Relaxed surfaces of TiMgK2O4 (Pca21)

Miller indices refer to the conventional cell with roughly a = 11.3 Å, b = 5.6 Å, c = 15.9 Å. A slab's termination, or an adsorbate's site, needn't be the most stable one. Unless it was free, the lattice is the bulk crystal's, which may come from another functional.

A (012) slab (48 K, 24 Mg, 96 O and 24 Ti atoms), relaxed in r2SCAN+rVV10 with the first 72 atoms held:
192
Lattice="11.249 0 0 0 19.4961 0 0 0 29.2303" pbc="T T F"
K 8.634 9.12 12.273
K 8.24 18.868 12.273
K 5.769 4.035 12.369
K 11.105 13.783 12.369
K 0.144 3.972 12.459
K 5.48 13.72 12.459
K 3.009 8.827 12.689
K 2.615 18.575 12.689
O 9.041 2.781 12.894
O 7.833 12.529 12.894
O 5.338 6.622 13.005
O 0.287 16.37 13.005
O 11.044 7.983 13.173
O 5.83 17.731 13.173
O 2.181 2.094 13.284
K 8.604 5.736 13.344
O 3.443 11.842 13.284
K 8.27 15.484 13.344
K 11.116 0.875 13.567
K 5.757 10.624 13.567
K 5.492 0.804 13.668
K 2.979 5.463 13.73
K 0.133 10.552 13.668
K 2.645 15.211 13.73
Ti 8.617 2.556 14.647
O 4.545 3.271 14.558
Ti 5.733 7.325 14.635
O 7.469 7.886 14.6
Ti 8.257 12.304 14.647
O 1.08 13.019 14.558
Ti 11.141 17.073 14.635
O 9.405 17.634 14.6
O 10.962 5.443 14.679
O 5.911 15.192 14.679
Ti 0.108 7.215 14.792
Ti 5.516 16.963 14.792
O 7.806 0.948 14.911
Ti 2.992 2.387 14.886
O 9.068 10.697 14.911
Ti 2.632 12.136 14.886
O 4.653 8.744 14.988
O 0.972 18.492 14.988
O 7.581 3.923 15.243
O 9.293 13.671 15.243
O 1.844 7.371 15.332
O 3.78 17.119 15.332
O 10.169 2.545 15.589
O 6.704 12.293 15.589
O 3.416 0.813 15.689
Mg 8.6 8.99 15.722
O 2.208 10.561 15.689
Mg 8.273 18.738 15.722
Mg 5.74 4.141 15.834
Mg 11.134 13.889 15.834
O 5.419 6.06 15.904
O 0.205 15.808 15.904
O 1.956 3.409 15.973
Mg 0.115 4.04 15.979
O 10.277 8.025 16.008
Mg 2.976 8.799 15.993
O 3.668 13.158 15.973
Mg 5.509 13.788 15.979
O 6.596 17.773 16.008
Mg 2.649 18.547 15.993
K 8.634 5.889 16.862
K 8.24 15.637 16.862
K 0.144 0.741 17.047
K 5.769 0.805 16.957
K 5.48 10.489 17.047
K 11.105 10.553 16.957
K 3.009 5.596 17.278
K 2.615 15.344 17.278
K 6.198 7.448 8.055
K 10.676 17.196 8.055
K 0.113 6.843 8.186
K 5.512 16.591 8.186
K 2.607 2.426 8.32
O 8.78 6.339 8.302
K 3.018 12.174 8.32
O 8.093 16.087 8.302
O 0.411 0.126 8.447
O 5.213 9.874 8.447
O 5.067 1.445 8.588
O 0.557 11.194 8.588
O 2.06 5.144 8.693
O 3.565 14.892 8.693
K 8.8 9.241 8.902
K 8.073 18.989 8.902
K 5.739 3.884 9.049
K 11.135 13.632 9.049
K 10.685 3.801 9.051
K 6.189 13.549 9.051
K 3.016 8.663 9.395
K 2.609 18.411 9.395
O 4.586 6.408 9.809
O 1.039 16.156 9.809
Ti 8.598 5.927 10.035
O 11.132 8.668 10.001
Ti 8.275 15.675 10.035
O 5.742 18.416 10.001
Ti 11.225 0.755 10.06
O 9.472 1.299 10.128
Ti 5.648 10.503 10.06
O 7.402 11.047 10.128
Ti 5.297 0.702 10.183
Ti 2.996 5.508 10.176
Ti 0.328 10.45 10.183
Ti 2.628 15.256 10.176
O 7.922 4.244 10.325
O 8.951 13.992 10.325
O 0.982 2.246 10.414
O 4.642 11.994 10.414
O 7.543 7.238 10.739
O 9.331 16.986 10.739
O 10.25 5.871 10.823
O 6.623 15.619 10.823
O 3.699 0.718 11.039
O 3.501 3.95 10.985
O 1.925 10.466 11.039
O 2.124 13.698 10.985
Mg 8.283 2.483 11.104
Mg 8.591 12.231 11.104
O 6.56 1.574 11.207
Mg 5.659 7.321 11.23
O 10.314 11.322 11.207
Mg 11.214 17.07 11.23
O 2.031 6.593 11.307
O 5.232 9.216 11.288
O 3.593 16.341 11.307
O 0.393 18.964 11.288
Mg 2.644 2.269 11.438
Mg 0.206 7.3 11.377
Mg 2.981 12.017 11.438
Mg 5.419 17.048 11.377
O 7.783 9.365 17.458
O 9.09 19.113 17.458
O 5.48 3.354 17.646
O 0.145 13.102 17.646
K 8.588 2.55 17.836
O 10.804 4.65 17.798
K 8.286 12.298 17.836
O 6.069 14.398 17.798
O 3.455 8.58 17.87
O 2.169 18.328 17.87
K 0.207 7.291 18.333
K 5.756 7.321 18.295
K 5.417 17.039 18.333
K 11.118 17.069 18.295
K 2.97 2.277 18.462
K 2.655 12.025 18.462
O 4.544 0.035 19.098
O 1.08 9.783 19.098
Ti 8.256 9.097 19.186
Ti 8.617 18.845 19.186
Ti 5.779 4.087 19.291
O 7.487 4.744 19.278
O 9.076 7.482 19.253
Ti 11.094 13.835 19.291
O 9.387 14.492 19.278
O 7.798 17.23 19.253
O 10.839 2.193 19.416
Ti 0.013 3.974 19.432
O 6.034 11.941 19.416
Ti 5.612 13.722 19.432
Ti 2.652 8.918 19.476
Ti 2.972 18.666 19.476
O 4.581 5.405 19.554
O 1.044 15.154 19.554
O 7.562 0.745 19.698
O 1.774 4.275 19.68
O 9.312 10.493 19.698
O 3.851 14.023 19.68
Mg 8.843 5.814 20.034
Mg 8.031 15.562 20.034
Mg 5.753 1.015 20.133
Mg 11.121 10.763 20.133
O 6.75 9.024 20.17
O 10.124 18.772 20.17
Mg 0.158 0.63 20.324
O 2.232 7.36 20.271
Mg 5.466 10.378 20.324
O 3.393 17.108 20.271
O 1.984 0.342 20.405
Mg 2.895 5.622 20.369
O 3.64 10.09 20.405
Mg 2.729 15.37 20.369
O 5.645 2.833 20.582
O 11.229 12.581 20.582
O 10.204 4.714 20.702
O 6.669 14.462 20.702
K 8.441 2.743 21.17
K 8.433 12.491 21.17

A (100) slab (16 K, 8 Mg, 32 O and 8 Ti atoms), relaxed in r2SCAN+rVV10 with the first 20 atoms held:
64
Lattice="5.6118 0 0 0 15.9414 0 0 0 28.521" pbc="T T F"
O 4.988 1.667 12.42
O 2.175 6.39 12.528
O 0.447 10.563 13.292
O 3.252 13.433 13.405
O 1.811 0.115 13.629
O 4.515 7.749 13.656
Mg 0.166 1.044 14.097
K 3.06 2.923 14.064
K 0.236 5.074 14.093
Ti 2.952 6.924 14.08
Mg 0.166 9.015 14.424
K 0.236 13.044 14.428
Ti 2.952 14.894 14.441
K 3.06 10.893 14.457
O 1.811 8.086 14.892
O 4.515 15.719 14.865
O 3.252 5.462 15.116
O 0.447 2.592 15.229
O 2.175 14.361 15.993
O 4.988 9.638 16.101
K 5.448 13.699 7.456
O 2.478 13.299 7.786
O 3.945 15.856 7.884
Mg 5.343 0.913 8.621
Ti 2.725 14.79 8.717
O 1.141 15.676 9.012
K 2.346 11.123 9.063
O 5.203 2.474 9.668
O 3.381 14.409 10.394
O 0.584 9.586 10.513
K 2.745 0.994 11.113
O 1.049 12.444 11.153
Ti 5.527 3.008 11.334
K 5.554 7.127 11.308
O 3.876 11.261 11.324
K 0.131 14.885 11.374
Ti 0.061 10.969 11.534
Mg 2.905 12.932 11.55
O 1.677 3.342 11.716
O 4.638 4.584 11.727
Mg 2.791 4.828 11.651
K 2.74 9.057 11.791
K 2.74 1.087 16.73
O 1.677 11.313 16.805
O 4.638 12.554 16.794
Mg 2.791 12.799 16.87
Ti 0.061 2.999 16.987
Mg 2.905 4.961 16.971
K 0.131 6.914 17.147
O 3.876 3.29 17.197
Ti 5.527 10.979 17.187
K 5.554 15.097 17.213
O 1.049 4.473 17.368
K 2.745 8.964 17.408
O 0.584 1.615 18.008
O 3.381 6.438 18.127
O 5.203 10.444 18.853
K 2.346 3.152 19.458
O 1.141 7.705 19.509
Ti 2.725 6.82 19.804
Mg 5.343 8.884 19.9
O 3.945 7.885 20.637
O 2.478 5.328 20.735
K 5.448 5.729 21.065

A (012) slab (48 K, 24 Mg, 96 O and 24 Ti atoms), relaxed in r2SCAN+rVV10 with the first 72 atoms held:
192
Lattice="11.249 0 0 0 19.4961 0 0 0 29.3259" pbc="T T F"
K 8.634 5.889 12.273
K 8.24 15.637 12.273
K 5.769 0.805 12.369
K 11.105 10.553 12.369
K 0.144 0.741 12.459
K 5.48 10.489 12.459
K 3.009 5.596 12.689
K 2.615 15.344 12.689
O 7.833 9.298 12.894
O 9.041 19.046 12.894
O 5.338 3.391 13.005
O 0.287 13.139 13.005
O 11.044 4.753 13.173
O 5.83 14.501 13.173
K 8.604 2.505 13.344
O 3.443 8.611 13.284
K 8.27 12.253 13.344
O 2.181 18.359 13.284
K 5.757 7.393 13.567
K 11.116 17.141 13.567
K 2.979 2.233 13.73
K 0.133 7.322 13.668
K 2.645 11.981 13.73
K 5.492 17.07 13.668
O 4.545 0.04 14.558
Ti 5.733 4.095 14.635
O 7.469 4.655 14.6
Ti 8.257 9.073 14.647
O 1.08 9.788 14.558
Ti 11.141 13.843 14.635
O 9.405 14.403 14.6
Ti 8.617 18.821 14.647
O 10.962 2.213 14.679
O 5.911 11.961 14.679
Ti 0.108 3.985 14.792
Ti 5.516 13.733 14.792
O 9.068 7.466 14.911
Ti 2.632 8.905 14.886
O 7.806 17.214 14.911
Ti 2.992 18.653 14.886
O 4.653 5.513 14.988
O 0.972 15.261 14.988
O 7.581 0.693 15.243
O 9.293 10.441 15.243
O 1.844 4.14 15.332
O 3.78 13.888 15.332
O 6.704 9.062 15.589
O 10.169 18.81 15.589
Mg 8.6 5.759 15.722
O 2.208 7.33 15.689
Mg 8.273 15.507 15.722
O 3.416 17.079 15.689
Mg 5.74 0.911 15.834
Mg 11.134 10.659 15.834
O 5.419 2.829 15.904
O 0.205 12.577 15.904
O 1.956 0.179 15.973
Mg 0.115 0.809 15.979
O 10.277 4.795 16.008
Mg 2.976 5.569 15.993
O 3.668 9.927 15.973
Mg 5.509 10.557 15.979
O 6.596 14.543 16.008
Mg 2.649 15.317 15.993
K 8.634 2.659 16.862
K 8.24 12.407 16.862
K 5.48 7.259 17.047
K 11.105 7.322 16.957
K 0.144 17.007 17.047
K 5.769 17.07 16.957
K 3.009 2.366 17.278
K 2.615 12.114 17.278
K 10.681 13.777 7.969
K 0.153 3.747 8.131
K 5.529 13.336 8.178
K 3.061 8.861 8.34
O 8.105 12.832 8.322
O 8.998 2.888 8.43
K 2.793 18.922 8.361
O 5.051 7.041 8.477
O 0.207 16.161 8.49
O 0.554 7.948 8.608
K 5.952 1.07 8.725
O 3.577 11.662 8.743
O 5.215 17.967 8.723
O 2.018 1.959 8.786
K 8.343 5.643 8.813
K 8.164 15.723 8.865
K 10.799 0.656 9.032
K 6.187 10.265 8.999
K 11.143 10.354 9.081
K 3.208 5.375 9.281
K 2.59 15.22 9.406
O 1.044 12.915 9.828
O 4.572 3.104 9.912
O 5.741 15.237 9.942
O 10.973 5.437 10.044
Ti 8.658 2.612 10.147
Ti 5.634 7.362 10.107
O 7.423 7.801 10.134
Ti 8.267 12.433 10.059
Ti 11.19 16.949 10.062
Ti 0.288 7.19 10.184
Ti 2.639 12.037 10.214
Ti 5.361 17.038 10.224
O 9.458 17.508 10.219
Ti 2.963 2.311 10.28
O 1.032 18.41 10.294
O 7.863 0.98 10.433
O 8.951 10.762 10.365
O 4.699 8.858 10.604
O 6.609 12.408 10.838
O 9.317 13.731 10.796
O 7.629 3.944 10.863
O 10.268 2.541 11.021
O 1.917 7.206 11.014
Mg 8.616 8.974 11.087
O 2.141 10.508 11.082
O 3.75 17.002 11.071
Mg 8.256 18.719 11.118
O 3.351 0.773 11.184
Mg 5.713 4.077 11.179
O 5.242 5.97 11.247
Mg 11.21 13.846 11.21
O 10.373 8.154 11.267
O 3.585 13.166 11.334
Mg 5.415 13.864 11.33
O 2.024 3.447 11.383
Mg 0.178 4.064 11.372
Mg 2.951 8.779 11.436
O 0.397 15.733 11.362
O 6.603 17.732 11.391
Mg 2.621 18.513 11.419
O 7.811 6.178 17.485
O 9.05 15.73 17.53
O 5.517 0.1 17.72
O 0.138 9.893 17.68
O 10.818 1.43 17.826
K 8.269 9.048 17.792
K 8.596 18.915 17.807
O 3.421 5.406 17.902
O 6.055 11.218 17.862
O 2.367 14.995 17.932
K 5.291 13.851 18.082
K 5.752 4.168 18.221
K 11.147 13.944 18.179
K 0.245 4.114 18.263
K 2.644 8.788 18.359
K 2.941 18.572 18.393
O 1.071 6.629 19.146
Ti 8.278 5.922 19.209
O 9.296 11.288 19.203
Ti 5.804 0.961 19.31
O 7.51 1.615 19.28
O 9.152 4.34 19.304
Ti 11.033 10.672 19.273
Ti 8.548 15.642 19.259
O 4.62 16.229 19.347
O 10.828 18.479 19.43
Ti 0.033 0.766 19.45
O 4.583 2.26 19.523
Ti 2.638 5.745 19.511
Ti 5.546 10.585 19.489
O 0.936 12.042 19.524
O 6.05 8.839 19.581
O 7.524 14.14 19.556
Ti 2.995 15.415 19.582
O 1.802 1.051 19.7
O 9.287 7.356 19.728
O 3.774 10.874 19.669
O 7.603 17.139 19.682
Mg 7.944 12.354 19.898
Mg 8.904 2.653 20.022
Mg 5.797 17.503 20.041
Mg 11.101 7.639 20.133
O 6.751 5.846 20.167
O 10.056 15.541 20.236
O 2.223 4.184 20.31
Mg 5.469 7.193 20.347
Mg 0.09 16.909 20.333
Mg 2.896 2.448 20.351
O 3.643 6.925 20.421
Mg 2.597 12.173 20.36
O 1.919 16.597 20.36
O 3.349 13.889 20.544
O 11.17 9.466 20.606
O 10.229 1.518 20.719
O 5.693 19.254 20.663
O 6.515 11.486 20.772
K 8.379 9.327 21.143
K 8.452 19.133 21.183
K 5.675 13.957 21.496

A (101) slab (32 K, 16 Mg, 64 O and 16 Ti atoms), relaxed in r2SCAN+rVV10 with the first 68 atoms held:
128
Lattice="5.6118 0 0 0 19.5107 0 0 0 33.8319" pbc="T T F"
K 5.557 5.657 12.029
K 2.551 0.653 12.054
K 5.557 15.579 12.265
K 3.06 10.635 12.376
O 5.164 1.055 13.196
Mg 5.446 18.648 13.165
Mg 2.718 3.973 13.253
O 4.588 13.303 13.344
O 3.801 17.62 13.318
O 2.175 5.844 13.396
Mg 0.166 9.081 13.432
Mg 2.718 13.861 13.442
O 4.515 7.604 13.534
O 4.588 3.878 13.812
O 1.67 12.361 14.107
O 1.811 8.592 14.349
Ti 5.516 2.413 14.362
O 1.67 2.843 14.443
Ti 2.952 7.174 14.356
O 4.988 10.557 14.442
Ti 5.516 12.294 14.539
O 1.097 18.056 14.521
O 2.36 15.346 14.647
Ti 2.66 17.138 14.651
K 0.236 5.671 15.434
K 2.744 0.698 15.542
K 5.375 15.619 15.707
K 2.744 10.607 15.759
O 4.988 1.923 16.03
O 3.252 6.578 16.046
O 5.164 12.937 16.21
O 3.436 17.597 16.227
K 3.06 3.896 16.649
K 0.055 8.9 16.625
K 0.055 18.822 16.861
K 2.551 13.878 16.971
Mg 0.166 2.38 17.76
O 0.447 4.298 17.792
Mg 2.894 7.216 17.849
O 1.811 1.352 17.913
O 1.023 16.546 17.939
O 3.436 9.087 17.991
Mg 5.446 12.324 18.027
Mg 2.894 17.104 18.037
O 1.097 10.847 18.13
O 1.023 7.121 18.407
O 3.941 15.604 18.703
O 3.801 11.835 18.945
Ti 0.095 5.656 18.958
O 3.941 6.086 19.039
Ti 2.66 10.417 18.952
O 0.624 13.8 19.038
O 4.515 1.788 19.117
Ti 0.095 15.536 19.135
Ti 2.952 0.87 19.246
O 3.252 18.589 19.242
K 5.375 8.913 20.029
K 2.868 3.941 20.138
K 0.236 18.862 20.302
K 2.868 13.85 20.355
O 0.624 5.166 20.626
O 2.36 9.821 20.641
O 2.175 1.329 20.822
O 0.447 16.179 20.805
K 2.551 7.139 21.245
K 5.557 12.142 21.22
K 5.557 2.554 21.456
K 3.06 17.121 21.567
K 2.444 7.587 7.9
O 1.015 9.955 8.64
O 3.354 2.753 8.654
O 0.512 17.271 8.716
Mg 2.937 0.924 8.841
O 1.733 14.192 8.776
Mg 0.3 15.417 8.817
Mg 5.254 5.642 9.03
Mg 2.693 10.658 9.137
O 0.795 4.243 9.323
O 3.419 5.633 9.371
O 1.221 0.601 9.483
O 3.827 9.18 9.494
O 0.449 7.281 9.558
Ti 2.555 3.999 9.65
Ti 0.006 9.035 9.817
Ti 0.185 18.673 9.797
O 4.077 19.302 9.831
O 4.495 14.776 9.905
Ti 2.917 13.888 10.074
O 3.196 12.077 10.222
K 5.29 2.317 10.716
K 2.948 17.059 10.735
K 0.188 12.454 10.967
K 2.684 7.392 11.18
O 2.675 3.465 11.379
O 0.483 9.514 11.514
O 0.613 18.115 11.472
O 2.168 14.407 11.635
Mg 5.437 5.626 22.358
Mg 2.736 10.456 22.433
O 3.77 4.632 22.527
O 5.129 7.541 22.467
O 2.18 12.298 22.537
O 4.659 0.405 22.619
Mg 2.745 0.832 22.625
O 4.553 14.079 22.678
Mg 0.156 15.601 22.66
O 4.599 10.39 23.094
O 1.842 15.061 23.436
O 1.759 18.848 23.433
Ti 2.982 13.634 23.499
Ti 5.547 8.92 23.62
O 1.732 9.288 23.642
O 4.947 17.111 23.607
O 1.05 5.02 23.758
Ti 5.556 18.814 23.799
O 2.378 2.315 23.868
Ti 2.651 4.129 23.889
K 2.874 7.164 24.489
K 0.26 12.64 24.552
K 5.28 2.537 24.65
K 2.823 16.752 24.985
O 3.257 13.041 25.156
O 5.011 8.441 25.265
O 3.427 4.616 25.418
O 5.282 19.498 25.436
K 3.24 10.494 25.533
K 2.506 0.527 25.758
K 5.573 5.935 25.926

A (201) slab (32 K, 16 Mg, 64 O and 16 Ti atoms), relaxed in r2SCAN+rVV10 with the first 50 atoms held:
128
Lattice="5.6118 0 0 0 33.8091 0 0 0 26.9399" pbc="T T F"
K 3.06 11.274 11.427
K 2.551 28.179 11.427
O 4.515 8.042 11.718
O 2.175 15.055 11.722
O 1.097 24.946 11.718
O 3.436 31.959 11.722
K 2.744 0.85 11.773
K 2.868 17.755 11.773
Mg 0.166 9.491 12.021
Mg 5.446 26.396 12.021
Ti 2.952 7.405 12.393
Ti 2.66 24.309 12.393
O 4.988 1.896 12.576
O 0.624 18.8 12.576
K 5.557 16.061 12.665
K 0.055 32.966 12.665
O 1.811 8.771 12.771
O 3.801 25.675 12.771
K 0.236 5.665 13.02
K 5.375 22.569 13.02
O 4.588 13.578 13.084
O 1.023 30.482 13.084
Mg 2.718 14.088 13.33
Mg 2.894 30.993 13.33
O 4.988 10.637 13.395
O 0.624 27.542 13.395
O 1.67 12.464 13.563
O 3.941 29.369 13.563
K 3.06 3.626 13.708
K 2.551 20.531 13.708
O 3.252 6.372 13.856
O 2.36 23.276 13.856
Ti 5.516 12.282 13.96
Ti 0.095 29.186 13.96
O 1.811 0.834 14.233
O 3.801 17.739 14.233
Mg 0.166 1.866 14.365
Mg 5.446 18.77 14.365
K 2.744 10.327 14.676
K 2.868 27.231 14.676
O 0.447 3.702 14.917
O 2.36 15.19 14.893
O 5.164 20.607 14.917
O 3.252 32.094 14.893
K 0.055 8.448 15.044
K 5.557 25.353 15.044
Ti 2.952 0.008 15.384
Ti 2.66 16.913 15.384
O 4.515 0.927 15.51
O 1.097 17.832 15.51
K 2.841 8.658 7.42
K 2.771 25.563 7.42
O 0.954 11.613 7.828
O 4.658 28.518 7.828
O 0.377 8.669 8.149
O 5.234 25.573 8.149
Mg 2.706 12.042 8.3
Mg 2.905 28.947 8.3
O 3.851 10.596 8.564
O 1.761 27.501 8.564
Ti 0.039 10.326 8.733
Ti 5.573 27.23 8.733
O 1.792 15.932 8.977
O 3.82 32.836 8.977
Mg 5.379 0.003 9.297
Mg 0.232 16.908 9.297
O 3.145 13.353 9.583
O 2.467 30.257 9.583
O 5.33 1.846 9.676
K 5.562 6.782 9.748
O 0.282 18.751 9.676
K 0.05 23.687 9.748
Ti 2.923 15.079 10.06
Ti 2.689 31.983 10.06
K 0.193 13.327 10.198
O 4.522 15.951 10.248
K 5.419 30.232 10.198
O 1.089 32.855 10.248
O 0.475 10.619 10.51
O 5.137 27.524 10.51
Mg 2.808 4.623 10.778
Mg 2.804 21.527 10.778
O 4.651 4.418 11.014
O 0.961 21.322 11.014
Ti 5.571 2.835 11.122
O 2.163 6.35 11.117
Ti 0.041 19.74 11.122
O 3.448 23.255 11.117
O 1.712 3.262 11.449
O 3.9 20.167 11.449
Mg 2.899 6.55 15.749
K 5.285 15.232 15.682
Mg 2.713 23.454 15.749
K 0.327 32.137 15.682
O 5.276 12.513 15.82
O 0.335 29.417 15.82
Ti 0.088 4.695 16.432
O 1.05 6.247 16.374
O 3.394 8.357 16.362
Ti 5.524 21.599 16.432
O 4.561 23.152 16.374
O 2.218 25.262 16.362
K 2.454 13.027 16.486
K 3.158 29.931 16.486
O 3.925 5.127 16.641
O 1.687 22.031 16.641
K 2.797 2.774 16.804
K 2.815 19.678 16.804
O 2.169 0.047 16.995
O 3.443 16.952 16.995
O 0.866 9.776 17.094
Mg 5.147 11.086 17.076
O 4.746 26.681 17.094
Mg 0.465 27.99 17.076
Ti 2.539 9.284 17.699
Ti 3.073 26.188 17.699
K 0.049 1.169 17.863
O 0.623 3.751 17.864
O 3.469 10.874 17.861
K 5.563 18.074 17.863
O 4.989 20.655 17.864
O 2.143 27.778 17.861
K 5.296 7.738 18.376
K 0.316 24.642 18.376
K 2.372 5.599 18.759
K 3.239 22.504 18.759
O 2.447 8.163 19.052
O 3.165 25.067 19.052
